Relaxed structures from a DFT study of gaseous ZrCpH; name: (cyclopentadienyl)hydridozirconium

They can include metastable forms and fragments. An ion may have rearranged or come apart. Learned potentials proposed many of the starting structures.

The neutral form of ZrCpH (5 C, 6 H and 1 Zr atoms, triplet), relaxed in ωB97X-D3(BJ):
12
pbc="F F F"
Zr -1.38 -0.7 -0.577
C -0.086 1.292 0.051
C -0.109 0.515 1.232
C 0.6 -0.678 0.99
C 1.07 -0.653 -0.343
C 0.65 0.572 -0.931
H -0.518 2.275 -0.07
H -0.599 0.782 2.157
H 0.746 -1.481 1.699
H 1.67 -1.415 -0.819
H 0.896 0.92 -1.924
H -2.94 -1.432 -1.463

The cation of ZrCpH (5 C, 6 H and 1 Zr atoms, charge +1, doublet), relaxed in ωB97X-D3(BJ):
12
pbc="F F F"
Zr -1.151 -1.128 -0.597
C -0.849 1.039 0.345
C -0.109 1.054 -0.865
C 0.939 0.119 -0.739
C 0.863 -0.469 0.55
C -0.247 0.098 1.226
H -1.71 1.657 0.568
H -0.311 1.669 -1.731
H 1.665 -0.126 -1.502
H 1.536 -1.214 0.944
H -0.549 -0.112 2.242
H -0.078 -2.587 -0.441

The anion of ZrCpH (5 C, 6 H and 1 Zr atoms, charge -1, quartet), relaxed in ωB97X-D3(BJ):
12
pbc="F F F"
Zr -1.37 -0.707 -0.522
C -0.081 1.302 0.05
C -0.121 0.512 1.233
C 0.595 -0.69 0.984
C 1.079 -0.647 -0.353
C 0.661 0.585 -0.931
H -0.514 2.284 -0.073
H -0.597 0.787 2.163
H 0.758 -1.489 1.692
H 1.681 -1.403 -0.835
H 0.893 0.929 -1.929
H -2.985 -1.462 -1.479
